Relaxed crystal structures

SnV6O12 (R-3), relaxed in r2SCAN:
{"group": "R-3", "cell": {"a": 8.947, "c": 8.218}, "sites": [["Sn", "3a", 0, 0, 0], ["V", "18f", 0.0357, 0.7866, 0.6434], ["O", "18f", 0.0209, 0.8132, 0.8786], ["O", "18f", 0.0296, 0.8197, 0.3864]]}

GdV6Sn6 (P6/mmm), relaxed in r2SCAN:
{"group": "P6/mmm", "cell": {"a": 5.578, "c": 9.248}, "sites": [["Gd", "1a", 0, 0, 0], ["V", "6i", 0.5, 0, 0.2479], ["Sn", "2c", "1/3", "2/3", 0], ["Sn", "2d", "1/3", "2/3", 0.5], ["Sn", "2e", 0, 0, 0.3356]]}

CuCrSnS4 (Imma), relaxed in r2SCAN:
{"group": "Imma", "cell": {"a": 7.147, "b": 7.283, "c": 10.155}, "sites": [["Cu", "4e", 0, 0.25, 0.6331], ["Cr", "4c", 0.25, 0.25, 0.25], ["Sn", "4a", 0, 0, 0], ["S", "8h", 0, 0.0213, 0.25], ["S", "8i", 0.2487, 0.25, 0.4891]]}

CuCrSnS4 (P4122), relaxed in r2SCAN:
{"group": "P4_122", "cell": {"a": 7.202, "c": 10.184}, "sites": [["Cr", "4a", 0, 0.2398, 0], ["Sn", "4b", 0.5, 0.2373, 0], ["Cu", "4c", 0.2498, 0.2498, 0.375], ["S", "8d", 0.9965, 0.2362, 0.238], ["S", "8d", 0.5177, 0.2379, 0.2522]]}
